Relaxed structures: amorphous Sb40Ge20As9Te31

A learned potential made each cell by melting and quenching, and DFT then relaxed it at 0 K.

A cell of the glass, with its volume free (As9Ge20Sb39Te30), relaxed in r2SCAN+rVV10:
98
Lattice="14.4981 0 0 0 14.4981 0 0 0 14.4981" pbc="T T T"
Ge 4.92 11.21 0.799
Sb 7.064 14.328 0.833
Sb 11.633 9.411 0.922
Sb 7.538 7.949 1.031
Sb 13.612 2.573 1.121
As 0.452 4.892 1.205
Sb 11.271 6.453 1.247
Sb 2.271 8.175 1.159
Ge 5.846 5.949 1.33
Sb 11.907 13.509 1.52
Te 9.884 11.598 1.929
Ge 6.775 3.847 2.124
Te 10.914 3.045 2.24
As 2.932 10.527 2.192
Ge 1.081 12.145 2.155
Sb 4.427 2.547 2.338
Te 2.447 14.262 2.481
Ge 13.513 5.984 2.921
Te 6.568 11.124 2.949
Ge 10.037 0.568 3.186
Ge 0.496 7.954 3.167
Ge 13.087 9.497 3.196
Te 9.213 6.722 3.323
Te 4.385 6.723 3.391
Sb 2.641 4.497 3.532
Te 0.199 1.967 3.694
Ge 8.555 4.17 3.969
Te 13.657 11.93 4.056
Ge 4.225 10.108 4.46
Te 7.302 1.139 4.635
Sb 13.317 4.176 4.937
Te 11.779 8.318 5.19
Te 1.822 8.386 5.325
Te 11.504 0.229 5.424
Sb 7.155 12.895 5.371
Te 3.659 12.7 5.507
Te 6.967 5.551 5.733
Sb 10 12.248 5.849
Te 8.601 9.431 6.186
Te 3.367 2.639 6.253
Sb 10.536 3.127 6.473
Sb 0.763 10.969 6.622
Sb 1.061 4.507 6.782
Sb 1.045 0.192 7.106
Ge 8.123 1.911 7.102
Te 5.937 9.77 7.075
Ge 13.248 9.214 7.173
Sb 10.063 5.81 7.581
Ge 6.859 3.921 7.766
Te 3.752 6.414 8.049
Ge 0.039 2.433 8.158
Te 14.317 7.073 8.346
Sb 4.262 12.394 8.317
Sb 7.007 14.254 8.26
Ge 4.481 3.865 8.355
As 13.904 12.854 8.39
Te 2.71 9.986 8.62
As 11.694 10.46 8.609
Sb 11.977 1.865 8.663
Sb 6.301 7.509 8.708
Sb 9.604 13.012 8.686
Sb 9.579 8.829 8.86
As 2.806 14.49 9.124
Ge 12.086 6.116 9.38
Sb 8.258 5.131 9.749
Sb 7.972 11.011 9.945
Ge 1.008 13.213 10.217
Ge 3.733 4.203 10.742
Te 9.056 2.606 10.787
Sb 0.683 2.744 10.82
Te 12.439 3.831 10.769
Ge 12.635 9.943 10.819
Ge 11.799 13.877 10.949
Sb 4.575 7.872 10.993
Sb 6.698 0.537 11.131
Sb 0.699 9.083 11.203
Te 1.431 5.542 11.493
Te 11.431 7.66 11.496
As 14.141 0.223 11.605
As 5.613 5.493 11.798
Te 5.311 12.593 11.78
Te 3.796 1.904 12.065
Te 1.893 11.483 12.054
As 11.754 11.686 12.316
Sb 9.208 10.839 12.582
Sb 8.522 13.629 12.966
Sb 10.992 0.403 13.467
Te 5.714 9.304 13.461
Sb 13.622 6.06 13.562
Te 8.83 6.426 13.582
Sb 9.829 3.142 13.724
Sb 4.009 5.91 13.893
Te 0.872 0.103 13.995
Sb 14.423 8.812 13.999
As 4.686 13.476 14.221
Sb 7.059 2.58 14.272
Sb 2.945 3.29 14.428
Sb 14.054 12.089 14.408

A cell of the glass, with its volume free (As9Ge20Sb41Te32), relaxed in r2SCAN+rVV10:
102
Lattice="14.7177 0 0 0 14.7177 0 0 0 14.7177" pbc="T T T"
Ge 11.982 2.588 0.318
Sb 8.423 13.877 0.44
Te 6.831 1.504 0.461
Sb 14.168 13.706 0.728
Sb 8.559 5.057 0.858
Sb 4.165 3.657 1.047
Sb 11.387 8.022 1.091
Ge 10.423 0.803 1.165
Ge 2.141 5.44 1.211
Sb 1.867 11.311 1.317
Sb 5.548 7.433 1.458
As 11.21 10.68 1.485
As 0.177 2.324 1.801
As 14.674 4.738 2.138
Te 9.047 2.578 2.64
Sb 4.406 11.15 2.735
Sb 2.949 7.389 2.847
Ge 1.026 9.254 2.824
Sb 5.03 13.991 2.845
Te 11.938 14.023 2.75
Te 2.583 1.884 2.941
Sb 5.979 4.954 2.9
Te 7.521 8.849 2.94
Sb 9.576 6.858 3.059
Sb 7.729 12.887 3.175
Sb 13.438 7.911 3.364
As 12.523 10.455 3.605
Te 11.536 3.403 3.867
Sb 0.693 13.794 4.174
Sb 0.857 5.331 4.659
Sb 8.809 0.205 4.946
Ge 11.761 0.999 5.025
Ge 3.323 13.682 5.012
Te 10.396 9.916 5.098
Ge 1.47 10.211 5.089
Ge 1.328 2.729 5.251
As 3.716 11.254 5.306
Sb 4.285 5 5.383
Sb 4.19 7.867 5.487
As 14.326 0.972 5.719
Te 8.256 5.408 5.8
Ge 11.806 7.662 5.828
Te 6.276 1.508 5.93
Sb 14.33 11.879 6.041
Sb 7.006 11.918 6.496
Te 13.547 4.9 6.636
Te 1.639 8.138 6.693
Sb 7.429 9.069 6.765
Sb 9.513 13.173 7.164
Sb 3.957 0.271 7.27
Ge 10.093 6.505 7.303
Sb 2.777 3.016 7.49
Sb 6.26 4.436 7.559
Te 10.558 2.082 7.718
Te 13.052 8.828 7.925
Te 1.455 12.781 8.083
Ge 14.634 0.202 8.172
Te 4.984 8.965 8.207
Sb 7.825 0.369 8.601
Ge 10.626 4.516 8.644
Ge 14.365 6.447 8.729
Te 5.849 12.875 8.881
Sb 8.861 8.112 9.087
Ge 5.49 6.534 9.183
Sb 10.794 10.191 9.237
Te 12.627 13.838 9.449
Sb 0.92 2.228 9.598
Te 3.066 5.956 9.901
Te 8.455 4.453 10.144
Te 12.742 4.68 10.207
Ge 11.473 1.445 10.263
Te 5.156 2.178 10.25
Te 0.805 9.475 10.656
Sb 2.902 0.46 10.842
Te 8.208 11.299 11.064
Te 9.167 0.207 11.269
Sb 6.976 6.992 11.451
Sb 5.88 9.719 11.502
Sb 2.83 11.134 11.592
Ge 3.652 3.966 11.661
Te 11.69 9.101 11.698
Ge 13.663 11.068 11.941
Sb 10.846 5.873 12.3
Sb 7.827 2.554 12.466
Te 1.015 13.196 12.639
As 0.187 4.438 12.797
Te 11.195 12.812 13.133
Te 5.325 13.208 13.053
Ge 9.729 10.511 13.194
Te 13.309 0.957 13.275
As 2.985 1.704 13.273
Te 5.543 5.047 13.278
Sb 1.942 6.38 13.429
As 10.076 3.628 13.654
Ge 0.724 2.406 14.036
Te 8.93 7.598 13.959
Te 14.447 7.974 14.133
Sb 3.158 9.652 14.055
Sb 5.869 10.651 14.238
Sb 12.962 5.566 14.394
Ge 12.997 11.406 14.533
Sb 3.082 13.999 14.565

A cell of the glass, with its volume free (As9Ge20Sb39Te30), relaxed in r2SCAN+rVV10:
98
Lattice="14.4917 0 0 0 14.4917 0 0 0 14.4917" pbc="T T T"
Ge 7.749 8.824 0.301
Te 0.512 5.097 0.522
Sb 5.088 8.909 0.523
Sb 14.294 12.844 0.767
Sb 6.27 13.07 0.755
Te 10.382 5.481 0.898
Sb 0.76 9.161 0.966
Sb 8.267 1.63 1.396
Sb 2.298 11.63 1.54
Sb 2.017 2.358 1.622
Ge 4.707 6.515 1.578
Te 12.594 2.209 2.131
Sb 5.655 2.594 2.394
Sb 2.038 6.814 2.35
Sb 8.675 7.347 2.359
Te 3.867 0.181 2.456
Sb 11.176 9.042 2.553
Sb 9.578 11.474 2.637
Ge 6.696 5.346 2.729
Te 5.298 10.566 2.823
Ge 13.486 14.284 2.959
As 9.303 3.167 3.549
Te 13.833 6.349 3.989
Te 13.552 10.585 3.992
Sb 7.748 9.761 4.191
Te 3.144 4.315 4.541
Ge 10.461 1.222 4.637
Sb 0.389 3.599 4.586
Sb 11.592 13.215 4.604
Sb 1.767 11.594 4.707
Sb 6.852 13.587 4.681
Te 0.883 0.331 4.805
Te 2.806 8.889 4.788
As 7.372 2.784 5.101
Sb 10.771 5.157 5.247
Te 6.413 6.24 5.307
Te 10.257 8.58 5.718
As 8.463 0.759 6.036
Te 4.554 14.463 6.08
Sb 0.67 7.594 6.198
As 7.548 11.508 6.295
Te 11.774 2.717 6.369
Ge 8.338 4.691 6.358
Sb 12.844 9.722 6.692
Ge 13.646 13.683 6.676
Ge 2.656 5.693 6.866
Ge 5.033 8.576 6.861
As 5.3 11.121 7.213
Te 0.719 11.591 7.434
Te 0.615 4.004 7.502
Te 12.321 6.263 7.841
Te 11.166 12.076 7.799
Ge 6.001 0.487 8.255
Sb 1.998 1.563 8.323
Sb 5.623 3.19 8.324
Ge 9.776 7.747 8.283
Sb 8.447 13.688 8.325
As 8.308 3.395 8.469
Sb 13.674 0.988 8.755
Te 7.017 7.898 8.821
Te 3.023 8.361 8.859
Ge 10.274 10.088 9.328
Ge 6.233 10.338 9.343
Ge 3.692 5.753 9.449
Sb 3.035 12.348 9.616
Sb 11.732 4.509 10.017
Te 9.709 0.97 10.221
Te 8.922 5.097 10.376
Te 8.279 11.468 10.573
Te 5.257 13.823 10.581
Sb 1.368 5.075 10.698
Sb 13.981 7.801 10.726
Te 12.476 10.222 10.86
Sb 4.141 9.998 10.992
Sb 2.427 2.431 11.064
Sb 5.33 2.847 11.15
Ge 13.743 14.313 11.164
Sb 11.242 13.275 11.355
Sb 5.597 5.701 11.474
Sb 1.074 12.462 11.845
As 12.645 5.95 12.117
Te 8.473 7.834 12.466
As 14.102 1.736 12.72
Sb 1.547 8.599 12.743
Te 10.571 2.989 12.773
As 2.802 14.25 12.822
Ge 2.087 5.991 13.104
Te 7.277 0.425 13.319
Ge 10.853 7.169 13.321
Sb 4.035 12.004 13.713
Ge 4.364 5.406 13.865
Ge 12.115 1.415 14.168
Sb 8.277 3.89 14.173
Te 10.988 13.538 14.172
Te 11.84 9.405 14.314
Ge 1.05 0.551 14.363
Sb 4.287 2.777 14.351
Sb 8.547 11.325 14.404

A cell of the glass, with its volume free (As9Ge20Sb41Te32), relaxed in r2SCAN+rVV10:
102
Lattice="14.8042 0 0 0 14.8042 0 0 0 14.8042" pbc="T T T"
Sb 1.747 6.823 0.126
Sb 3.692 11.243 0.116
Ge 12.068 11.696 0.085
Te 6.499 4.689 0.157
Te 10.19 2.827 0.505
Ge 8.906 13.584 0.648
Sb 3.092 4.326 0.683
Ge 0.389 13.543 0.665
Ge 1.276 2.384 0.764
Sb 0.892 10.871 0.772
Te 9.824 7.49 1.024
Te 7.559 11.593 1.713
Sb 10.986 0.124 1.764
Ge 7.353 6.738 1.838
Ge 7.781 2.555 1.879
As 4.653 9.53 1.915
Te 13.982 6.35 1.965
Te 4.414 14.468 2.051
Ge 2.803 7.932 2.362
Sb 12.656 8.872 2.578
Te 11.639 11.971 2.638
Sb 10.85 5.579 2.858
Ge 0.874 1.832 3.095
Sb 4.945 2.203 3.122
Sb 0.045 14.13 3.297
As 13.616 3.119 3.531
Te 4.314 6.098 3.629
Sb 0.087 10.479 3.614
Te 8.901 0.491 3.655
Te 8.157 4.868 3.711
Ge 4.204 10.995 3.857
Sb 2.74 13.355 4.131
Sb 6.496 12.363 4.222
As 1.567 8.431 4.428
Sb 14.509 5.415 4.613
Ge 2.693 2.289 4.676
Te 11.41 7.644 4.806
Ge 2.345 4.719 4.872
Te 8.076 9.981 5.033
Ge 5.301 7.992 5.395
Sb 6.198 1.087 5.463
Sb 10.041 12.048 5.542
Te 12.066 14.646 5.636
Ge 13.231 2.201 5.736
As 3.343 9.604 5.662
As 9.525 2.724 6.404
Sb 3.623 0.146 6.476
Sb 5.887 3.761 6.628
Te 0.771 12.017 6.805
Te 0.621 1.514 6.919
Te 11.75 4.065 6.895
Te 11.485 10.248 7.166
Ge 2.798 5.263 7.273
Ge 10.23 0.58 7.442
As 4.672 6.833 7.529
Te 8.832 6.959 7.468
Sb 8.244 13.548 7.504
Ge 8.873 9.655 7.703
Te 4.887 12.632 7.806
Sb 14.01 14.086 8.178
Te 0.63 6.3 8.312
Te 3.879 3.209 8.538
Sb 8.039 3.519 8.527
Sb 3.36 8.668 9.023
Sb 0.825 10.39 9.048
Sb 6.052 9.745 9.149
Te 11.623 1.108 9.582
Sb 6.966 7.023 9.601
Te 7.381 1.057 9.767
Sb 12.621 7.528 9.9
Ge 4.882 14.364 9.876
Sb 10.916 5.155 9.988
Sb 8.758 12.155 10.025
Te 1.465 14.549 10.008
Sb 12.55 11.813 10.134
Te 14.772 3.176 10.31
Sb 1.393 7.253 10.972
Sb 1.833 12.074 11.265
Sb 3.945 5.958 11.4
Ge 8.882 8.091 11.367
Sb 10.767 13.8 11.377
Sb 11.315 9.486 11.525
As 12.743 4.04 11.656
Te 6.447 12.835 11.696
Ge 5.718 10.234 11.761
Sb 14.515 1.094 12.329
Sb 7.094 3.926 12.312
Ge 14.114 11.968 12.332
Sb 13.709 6.408 12.375
Te 4.887 2.025 12.465
Te 9.887 5.933 12.554
Sb 2.688 3.725 12.68
As 3.484 9.68 12.751
Sb 8.971 1.749 12.937
Te 7.371 8.907 13.34
Te 9.744 11.723 13.661
Sb 4.434 7.41 13.836
Sb 13.518 9.698 13.771
Sb 2.084 0.335 14.035
As 13.231 13.671 13.999
Te 7.045 0.418 14.537
Te 13.798 2.936 14.483

A cell of the glass, with its volume free (As9Ge20Sb39Te30), relaxed in r2SCAN+rVV10:
98
Lattice="14.5291 0 0 0 14.5291 0 0 0 14.5291" pbc="T T T"
As 6.14 5.48 0.021
Sb 9.816 2.193 0.114
Sb 0.884 8.199 0.198
Sb 1.277 12.472 0.294
Sb 5.1 9.64 0.568
Sb 5.367 14.052 0.675
Te 13.271 13.911 0.751
Ge 10.314 4.671 0.911
Ge 9.003 12.491 0.952
Te 2.139 4.577 1.202
Ge 0.089 1.636 1.394
Ge 3.683 2.37 1.401
Sb 12.763 5.101 1.886
Sb 12.379 10.626 1.895
Sb 10.349 8.581 2.079
Sb 2.647 9.568 2.083
As 7.299 2.451 2.242
Sb 7.269 10.821 2.229
Te 2.338 0.275 2.272
Ge 5.405 5.568 2.363
Sb 10.348 14.172 2.59
Ge 8.811 4.346 2.827
As 12.442 2.712 3.04
Sb 5.11 3.134 3.507
Sb 3.428 7.087 3.48
Te 7.555 6.511 3.563
Ge 11.956 7.01 3.647
Sb 6.009 12.92 3.745
Te 0.002 13.116 3.945
Sb 8.007 0.501 4.055
Te 14.058 8.572 4.069
Sb 11.463 12.089 4.255
Te 10.225 3.185 4.682
Sb 9.181 10.171 4.684
Te 5.009 9.233 4.753
Te 1.593 2.662 4.866
Sb 13.4 3.297 5.472
Sb 4.745 5.268 5.919
Sb 0.71 6.731 5.905
Sb 2.479 10.657 5.996
Sb 10.798 6.489 6.111
Sb 7.437 11.925 6.237
Te 4.151 0.087 6.303
As 12.57 0.848 6.251
Sb 0.578 14.411 6.353
Sb 6.878 8 6.846
Te 7.174 3.968 6.857
Te 10.635 9.218 6.987
Te 8.852 14.315 6.954
Sb 2.466 4.104 7.129
Ge 2.244 8.401 7.411
Ge 13.095 6.704 7.599
Ge 4.448 7.239 7.712
Te 0.085 11.809 7.737
Sb 4.313 12.135 7.792
As 10.093 2.897 8.255
Sb 4.129 2.029 8.375
Sb 10.913 13.114 8.471
Sb 7.916 9.986 8.656
Sb 12.102 1.206 8.878
Te 13.49 4.439 8.898
Sb 7.72 2.248 9.163
Ge 10.813 5.099 9.242
Ge 2.114 12.193 9.335
Te 1.607 1.73 9.591
Te 8.316 7.206 9.573
Ge 1.099 8.39 9.596
Te 4.457 5.688 9.825
Ge 13.136 8.144 9.782
Sb 5.264 9.859 10.016
Te 11.399 10.055 10.47
Te 5.11 14.281 10.62
Sb 1.359 5.947 10.776
Ge 2.518 14.121 10.783
Te 9.532 13.185 10.904
Sb 2.379 10.183 11.102
Te 13.572 13.209 11.299
Te 7.596 4.013 11.449
Sb 6.217 7.535 11.444
Ge 10.197 4.757 11.736
Sb 6.484 11.819 11.757
Te 13.36 6.744 12.003
Te 11.48 2.518 12.461
Ge 1.039 14.175 12.732
Te 2.93 7.416 12.891
Ge 10.507 9.623 12.928
Ge 11.515 13.909 12.893
Te 0.02 10.45 13.083
Te 7.922 9.481 13.2
Te 0.866 2.145 13.356
Sb 3.813 4.714 13.46
Sb 4.202 11.906 13.579
As 9.52 6.246 13.712
Te 7.8 14.093 13.746
As 4.848 1.814 13.787
Ge 7.053 3.057 14.234
As 11.433 7.704 14.221
As 11.012 11.646 14.28

A cell of the glass, with its volume free (As9Ge20Sb41Te32), relaxed in r2SCAN+rVV10:
102
Lattice="14.7794 0 0 0 14.7794 0 0 0 14.7794" pbc="T T T"
As 7.151 8.153 0.099
Te 6.41 4.071 0.155
Te 13.946 11.446 0.182
As 10.344 8.499 0.265
As 5.448 14.364 0.417
Te 13.203 5.462 0.567
Te 2.834 1.835 0.874
Sb 8.002 13.828 0.946
Te 2.38 5.847 1.004
Te 3.282 10.779 1.112
Te 11.611 14.762 1.209
Sb 10.511 10.93 1.426
Te 7.643 11.058 1.605
Ge 14.204 14.699 1.625
Ge 11.51 7.033 1.878
Sb 14.772 8.61 2.009
Te 9.36 5.557 2.349
Sb 4.839 6.236 2.429
Ge 4.768 12.878 2.439
Ge 0.181 12.475 2.508
Ge 2.027 3.59 2.777
Ge 0.328 5.999 2.866
Sb 12.12 3.029 2.959
Te 8.513 1.922 3.218
Sb 12.383 9.031 3.544
Sb 1.735 10.395 3.456
Te 14.507 1.624 3.586
Sb 7.125 14.215 3.733
Ge 10.93 0.755 3.821
Te 2.783 14.213 3.825
Te 4.732 3.805 3.916
As 3.419 7.89 4.032
Te 13.092 12.277 4.448
Sb 9.538 12.797 4.515
As 1.879 6.247 4.943
Sb 8.586 10.046 5.085
Te 12.602 4.684 5.381
Te 7.042 6.801 5.372
Sb 5.859 10.955 5.401
Ge 9.901 5.309 5.543
Ge 5.016 8.414 5.831
Sb 8.39 3.057 5.896
Sb 12.659 7.704 6.063
Ge 3.602 4.785 6.211
Te 1.844 2.685 6.301
Te 5.772 0.511 6.424
Sb 3.6 13.469 6.439
Sb 0.217 11.96 6.592
Sb 0.691 7.885 6.651
Te 10.495 1.495 6.89
Ge 9.71 13.734 6.998
Sb 13.804 14.57 7.183
Sb 12.648 10.59 7.585
Ge 7.913 7.459 7.771
As 8.824 9.8 7.776
Sb 13.962 3.512 7.965
Sb 5.505 3.819 8.203
Te 9.66 5.559 8.236
Te 3.952 7.895 8.197
Sb 6.462 11.089 8.229
Sb 2.908 0.981 8.33
Ge 11.784 13.123 8.254
Sb 7.492 13.818 8.527
Sb 0.48 6.005 8.923
Ge 6.002 6.373 8.948
Sb 0.23 0.821 9.589
Te 12.702 7.312 9.558
Te 2.51 11.654 9.746
Te 3.184 3.969 9.868
Sb 1.189 9.211 10.018
As 13.334 9.837 10.064
Ge 9.786 1.35 10.204
Sb 11.905 3.072 10.195
Sb 7.294 3.044 10.403
Te 9.091 12.167 10.534
Ge 11.101 13.897 10.536
Te 5.238 14.018 11.072
Sb 0.438 13.134 11.153
Te 9.642 8.268 11.319
Sb 7.029 5.759 11.352
Te 5.513 9.179 11.46
As 10.796 4.781 11.909
Te 0.26 4.431 12.196
Sb 13.423 2.032 12.445
Sb 3.174 2.576 12.539
Sb 12.91 6.328 12.532
Sb 6 1.567 12.598
Te 1.189 8.513 12.766
Ge 7.782 9.389 12.808
Sb 12.46 13.57 12.828
Te 9.31 1.241 12.948
Sb 4.726 5.215 12.941
Sb 11.713 9.349 12.946
Ge 8.125 11.879 13.004
Te 2.079 14.445 13.094
Sb 5.353 12.422 13.405
Ge 1.527 11.101 13.625
As 10.551 11.742 13.626
Sb 4.606 8.017 13.899
Sb 11.185 3.142 14.037
Sb 8.551 5.909 14.349
Ge 0.466 1.235 14.564
